Relaxed structures from a DFT study of cleavage through a sheet of interstitial C in the (111) plane of Al (Fm-3m); 3.63 C per nm² or 1 per 4 primitive cells of the plane, neutral cell, cut between atomic planes 2.30 Å apart

They can include metastable forms, forms that only their symmetry keeps from distorting, and reference structures, such as a clean host or a free molecule. Many lattices were held, and may come from another functional. Learned potentials proposed many of the starting structures, and made any amorphous part.

A slab (28 Al and 1 C atoms), relaxed in r2SCAN with the first 4 atoms held:
29
Lattice="5.6401 0 0 2.82 4.8844 0 0 0 26.3" pbc="T T F"
Al 1.409 0.814 13.158
Al 4.229 0.814 13.158
Al 2.819 3.257 13.158
Al 5.639 3.257 13.158
Al 1.406 0.813 6.194
Al 4.231 0.813 6.194
Al 2.819 3.26 6.194
Al 5.639 3.257 6.184
Al 2.819 1.628 8.528
Al 5.639 1.631 8.515
Al 4.231 4.069 8.515
Al 7.046 4.069 8.515
Al 2.819 0 10.838
Al 5.639 0 10.828
Al 4.228 2.442 10.838
Al 7.049 2.442 10.838
Al 2.819 1.628 15.441
Al 5.639 1.627 15.487
Al 4.227 4.071 15.487
Al 7.05 4.071 15.487
Al 2.819 0.016 17.766
Al 5.639 0 17.803
Al 1.422 2.435 17.766
Al 4.215 2.435 17.766
Al 5.639 3.257 19.972
Al 1.35 0.781 20.27
Al 4.287 0.781 20.27
Al 2.819 3.324 20.27
C 2.819 1.628 21.13

A slab (28 Al and 1 C atoms), relaxed in r2SCAN with the first 4 atoms held:
29
Lattice="5.6401 0 0 2.82 4.8844 0 0 0 26.3" pbc="T T F"
Al 1.406 0.814 13.158
Al 4.226 0.814 13.158
Al 2.816 3.256 13.158
Al 5.636 3.256 13.158
Al 1.405 0.816 6.205
Al 4.227 0.816 6.204
Al 2.816 3.257 6.193
Al 5.636 3.256 6.205
Al 2.816 1.63 8.524
Al 5.636 1.629 8.528
Al 4.224 4.07 8.524
Al 7.047 4.07 8.524
Al 2.816 0.001 10.84
Al 4.225 2.443 10.833
Al 7.047 2.444 10.832
Al 8.456 4.884 10.833
Al 2.817 1.618 15.476
Al 5.637 1.628 15.456
Al 4.235 4.075 15.474
Al 7.038 4.075 15.475
Al 5.637 0.015 17.737
Al 4.242 2.435 17.739
Al 7.032 2.434 17.741
Al 5.636 4.881 17.988
C 2.818 0 20.041
Al 2.818 3.258 20.033
Al 1.227 0.92 20.207
Al 4.408 0.923 20.194
Al 5.641 3.049 20.228

A periodic cell of the crystal with a sheet of the guest (Al28C), relaxed in r2SCAN with its height free:
{"group": "R3m", "cell": {"a": 5.64, "c": 49.237}, "sites": [["Al", "3a", 0, 0, 0.0964], ["Al", "3a", 0, 0, 0.2434], ["Al", "3a", 0, 0, 0.3837], ["Al", "3a", 0, 0, 0.5329], ["Al", "3a", 0, 0, 0.6704], ["Al", "3a", 0, 0, 0.8121], ["Al", "3a", 0, 0, 0.9573], ["Al", "9b", 0.0001, 0.5001, 0.5295], ["Al", "9b", 0.0003, 0.5001, 0.9569], ["Al", "9b", 0.0206, 0.5103, 0.8108], ["Al", "9b", 0.1669, 0.3338, 0.0035], ["Al", "9b", 0.1669, 0.3339, 0.7169], ["Al", "9b", 0.1676, 0.3353, 0.4302], ["Al", "9b", 0.1687, 0.3374, 0.5769], ["C", "3a", 0, 0, 0.4942]]}

A periodic cell of the crystal with a sheet of the guest (Al28C), relaxed in r2SCAN with its height free:
{"group": "C2", "cell": {"a": 9.769, "b": 5.64, "c": 16.558, "beta": 101.34}, "sites": [["Al", "2a", 0, 0.168, 0], ["Al", "2a", 0, 0.6682, 0], ["Al", "4c", 0.0359, 0.9175, 0.8581], ["Al", "4c", 0.036, 0.4179, 0.8583], ["Al", "4c", 0.0719, 0.6678, 0.7162], ["Al", "4c", 0.0726, 0.1681, 0.7177], ["Al", "4c", 0.11, 0.4226, 0.5744], ["Al", "4c", 0.1105, 0.9105, 0.5749], ["Al", "4c", 0.1413, 0.6664, 0.4239], ["Al", "4c", 0.1458, 0.1669, 0.4253], ["Al", "4c", 0.1778, 0.418, 0.2837], ["Al", "4c", 0.178, 0.9176, 0.2839], ["Al", "4c", 0.2138, 0.6679, 0.1418], ["Al", "4c", 0.214, 0.1678, 0.1419], ["Al", "4c", 0.25, 0.9181, 0.9999], ["C", "2b", 0, 0.1651, 0.5]]}
